Relaxed crystal structures

KRh2SiP (Pnma), relaxed in r2SCAN+rVV10:
{"group": "Pnma", "cell": {"a": 7.91, "b": 3.961, "c": 12.803}, "sites": [["K", "4c", 0.1241, 0.75, 0.2502], ["Rh", "4c", 0.1211, 0.25, -0.003], ["Rh", "4c", 0.6289, 0.25, 0.003], ["Si", "4c", 0.373, 0.25, 0.0952], ["P", "4c", 0.8767, 0.25, 0.0966]]}

KRh2PS (Pnma), relaxed in r2SCAN+rVV10:
{"group": "Pnma", "cell": {"a": 7.767, "b": 3.861, "c": 12.984}, "sites": [["K", "4c", 0.1207, 0.75, 0.2492], ["Rh", "4c", 0.1276, 0.25, 0.0082], ["Rh", "4c", 0.6186, 0.25, -0.0135], ["S", "4c", 0.3714, 0.25, 0.117], ["P", "4c", 0.8625, 0.25, 0.0876]]}

KRh2GeP (Pnma), relaxed in r2SCAN+rVV10:
{"group": "Pnma", "cell": {"a": 7.946, "b": 3.98, "c": 12.965}, "sites": [["K", "4c", 0.1241, 0.75, 0.2499], ["Rh", "4c", 0.12, 0.25, -0.0032], ["Rh", "4c", 0.6298, 0.25, 0.0028], ["Ge", "4c", 0.3743, 0.25, 0.1048], ["P", "4c", 0.8748, 0.25, 0.0927]]}

LiRh (P-6m2), relaxed in r2SCAN+rVV10:
{"group": "P-6m2", "cell": {"a": 2.639, "c": 4.31}, "sites": [["Li", "1a", 0, 0, 0], ["Rh", "1d", "1/3", "2/3", 0.5]]}

Li3Rh2 (Pnma), relaxed in r2SCAN+rVV10:
{"group": "Pnma", "cell": {"a": 8.672, "b": 2.678, "c": 14.206}, "sites": [["Li", "4c", 0.0785, 0.75, 0.0886], ["Li", "4c", 0.4031, 0.25, 0.0867], ["Li", "4c", 0.7561, 0.25, 0.1225], ["Rh", "4c", 0.0232, 0.25, 0.2433], ["Rh", "4c", 0.2761, 0.75, 0.2228]]}

Li2Rh3 (Pnma), relaxed in r2SCAN+rVV10:
{"group": "Pnma", "cell": {"a": 7.659, "b": 2.66, "c": 13.276}, "sites": [["Li", "4c", 0.1247, 0.25, 0.2528], ["Li", "4c", 0.3759, 0.75, 0.1493], ["Rh", "4c", 0.8708, 0.75, 0.1457], ["Rh", "4c", 0.1221, 0.25, 0.0547], ["Rh", "4c", 0.6278, 0.25, 0.0434]]}

NaRh2As2 (I4/mmm), relaxed in r2SCAN+rVV10:
{"group": "I4/mmm", "cell": {"a": 3.973, "c": 11.877}, "sites": [["Na", "2a", 0, 0, 0], ["Rh", "4d", 0, 0.5, 0.25], ["As", "4e", 0, 0, 0.3671]]}

NaRh2As2 (Pnma), relaxed in r2SCAN+rVV10:
{"group": "Pnma", "cell": {"a": 12.443, "b": 3.94, "c": 8.009}, "sites": [["Na", "4c", 0.2108, 0.75, 0.1248], ["Rh", "4c", 0.0029, 0.25, 0.1249], ["Rh", "4c", 0.0017, 0.25, 0.625], ["As", "4c", 0.1119, 0.25, 0.3768], ["As", "4c", 0.1114, 0.25, 0.8732]]}

NaRh2P2 (Pnma), relaxed in r2SCAN+rVV10:
{"group": "Pnma", "cell": {"a": 12.206, "b": 3.863, "c": 7.789}, "sites": [["Na", "4c", 0.2178, 0.75, 0.1249], ["Rh", "4c", 0.0011, 0.25, 0.1248], ["Rh", "4c", 0.0021, 0.25, 0.6252], ["P", "4c", 0.1045, 0.25, 0.3748], ["P", "4c", 0.1054, 0.25, 0.8752]]}

NaRu2As2 (Pnma), relaxed in PBEsol:
{"group": "Pnma", "cell": {"a": 12.623, "b": 3.907, "c": 8.047}, "sites": [["Na", "4c", 0.2133, 0.75, 0.1251], ["Ru", "4c", 0.0031, 0.25, 0.1245], ["Ru", "4c", 0.0028, 0.25, 0.6256], ["As", "4c", 0.1095, 0.25, 0.3765], ["As", "4c", 0.1099, 0.25, 0.8736]]}

NaRh2GeAs (Pnma), relaxed in PBEsol:
{"group": "Pnma", "cell": {"a": 8.124, "b": 4.064, "c": 10.554}, "sites": [["Na", "4c", 0.1249, 0.75, 0.251], ["Rh", "4c", 0.1222, 0.25, -0.0014], ["Rh", "4c", 0.6278, 0.25, 0.0014], ["Ge", "4c", 0.3746, 0.25, 0.1228], ["As", "4c", 0.8753, 0.25, 0.1266]]}
